Relaxed surfaces of Rb2Ba4TeMn5O18 (P-3m1)

Miller indices refer to the conventional cell with roughly a = 5.8 Å, c = 14.8 Å. A slab's termination, or an adsorbate's site, needn't be the most stable one. Unless it was free, the lattice is the bulk crystal's, which may come from another functional.

A (10-10) slab (24 Ba, 30 Mn, 108 O, 12 Rb and 6 Te atoms), relaxed in r2SCAN+U with the first 66 atoms held:
180
Lattice="5.8037 0 0 0 14.7937 0 0 0 44.3754" pbc="T T F"
Ba 2.902 3.578 16.325
Ba 2.902 8.604 16.325
Rb 2.902 13.509 16.325
Rb 0 1.284 18
Ba 0 6.189 18
Ba 0 11.216 18
O 2.902 1.272 18.211
O 2.902 6.188 18.203
O 2.902 11.035 18.221
O 1.643 3.758 18.948
O 4.161 3.758 18.948
O 1.627 8.605 18.939
O 4.177 8.605 18.939
O 1.634 13.522 18.943
O 4.17 13.522 18.943
Te 2.902 0 19.675
Mn 2.902 2.595 19.675
Mn 2.902 4.994 19.675
Mn 2.902 7.397 19.675
Mn 2.902 9.8 19.675
Mn 2.902 12.199 19.675
O 1.634 1.272 20.407
O 4.17 1.272 20.407
O 1.627 6.189 20.411
O 4.177 6.189 20.411
O 1.643 11.035 20.402
O 4.161 11.035 20.402
O 2.902 3.758 21.13
O 2.902 8.605 21.147
O 2.902 13.522 21.139
Rb 0 13.509 21.35
Ba 0 3.578 21.35
Ba 0 8.604 21.35
Rb 2.902 1.284 23.025
Ba 2.902 6.189 23.025
Ba 2.902 11.216 23.025
O 0 1.272 23.236
O 0 6.188 23.228
O 0 11.035 23.246
O 1.259 3.758 23.973
O 4.544 3.758 23.973
O 1.275 8.605 23.964
O 4.529 8.605 23.964
O 1.268 13.522 23.968
O 4.536 13.522 23.968
Te 0 0 24.7
Mn 0 2.595 24.7
Mn 0 4.994 24.7
Mn 0 7.397 24.7
Mn 0 9.8 24.7
Mn 0 12.199 24.7
O 1.268 1.272 25.432
O 4.536 1.272 25.432
O 1.275 6.188 25.436
O 4.529 6.188 25.436
O 1.259 11.035 25.427
O 4.544 11.035 25.427
O 0 3.758 26.155
O 0 8.605 26.172
O 0 13.522 26.164
Ba 2.902 3.577 26.375
Ba 2.902 8.604 26.375
Rb 2.902 13.509 26.375
Rb 0 1.284 28.051
Ba 0 6.189 28.05
Ba 0 11.216 28.05
Rb 0 1.702 7.697
O 2.902 1.576 7.96
O 2.902 11.238 8.151
O 2.902 6.492 8.278
Ba 0 11.205 8.276
Ba 0 6.359 8.353
O 1.622 13.76 8.697
O 4.182 13.76 8.697
O 1.601 4.09 8.924
O 4.202 4.09 8.924
O 1.577 8.87 9.021
O 4.226 8.87 9.021
Te 2.902 0.264 9.363
Mn 2.902 2.874 9.489
Mn 2.902 12.487 9.505
Mn 2.902 10.069 9.646
Mn 2.902 5.252 9.668
Mn 2.902 7.689 9.712
O 1.626 1.529 10.14
O 4.177 1.529 10.14
O 1.647 11.358 10.324
O 4.157 11.358 10.324
O 1.633 6.458 10.464
O 4.171 6.458 10.464
O 2.902 13.868 10.893
O 2.902 3.919 11.054
O 2.902 8.946 11.181
Rb 0 13.773 11.176
Ba 0 3.527 11.307
Ba 0 8.641 11.446
Rb 2.902 1.287 12.863
Ba 2.902 11.268 12.905
Ba 2.902 6.129 13.025
O 0 1.16 13.137
O 0 6.072 13.215
O 0 10.879 13.192
O 1.26 3.644 13.921
O 4.544 3.644 13.921
O 1.265 13.398 13.864
O 4.539 13.398 13.864
O 1.274 8.467 13.967
O 4.53 8.467 13.967
Mn 0 2.472 14.633
Mn 0 12.077 14.619
Te 0 14.675 14.6
Mn 0 4.867 14.667
Mn 0 7.267 14.696
Mn 0 9.678 14.682
O 1.271 1.139 15.337
O 4.533 1.139 15.337
O 1.275 6.047 15.424
O 4.529 6.047 15.424
O 1.258 10.93 15.375
O 4.546 10.93 15.375
O 0 3.607 16.1
O 0 13.403 16.067
O 0 8.49 16.161
O 2.902 6.302 28.214
O 2.902 1.388 28.309
O 2.902 11.185 28.275
O 1.644 3.862 29.001
O 4.159 3.862 29.001
O 1.627 8.744 28.951
O 4.177 8.744 28.951
O 1.631 13.653 29.039
O 4.173 13.653 29.039
Mn 2.902 5.114 29.693
Mn 2.902 7.525 29.679
Mn 2.902 9.925 29.709
Mn 2.902 12.32 29.742
Te 2.902 0.117 29.775
Mn 2.902 2.715 29.757
O 1.628 6.325 30.408
O 4.176 6.325 30.408
O 1.637 1.394 30.511
O 4.167 1.394 30.511
O 1.642 11.148 30.454
O 4.162 11.148 30.454
O 2.902 3.913 31.183
O 2.902 8.719 31.16
O 2.902 13.631 31.238
Ba 0 8.663 31.35
Ba 0 3.524 31.47
Rb 0 13.506 31.512
Ba 2.902 6.151 32.929
Ba 2.902 11.266 33.068
Rb 2.902 1.02 33.199
O 0 5.847 33.194
O 0 10.874 33.321
O 0 0.924 33.482
O 1.269 8.335 33.911
O 4.535 8.335 33.911
O 1.255 3.435 34.052
O 4.549 3.435 34.052
O 1.276 13.264 34.235
O 4.528 13.264 34.235
Mn 0 4.724 34.729
Mn 0 7.104 34.663
Mn 0 9.541 34.706
Mn 0 2.306 34.87
Mn 0 11.919 34.886
Te 0 14.529 35.012
O 1.325 5.923 35.354
O 4.479 5.923 35.354
O 1.301 10.702 35.451
O 4.503 10.702 35.451
O 1.28 1.032 35.679
O 4.524 1.032 35.679
Ba 2.902 8.434 36.022
Ba 2.902 3.588 36.099
O 0 8.301 36.097
O 0 3.555 36.225
O 0 13.217 36.415
Rb 2.902 13.091 36.678
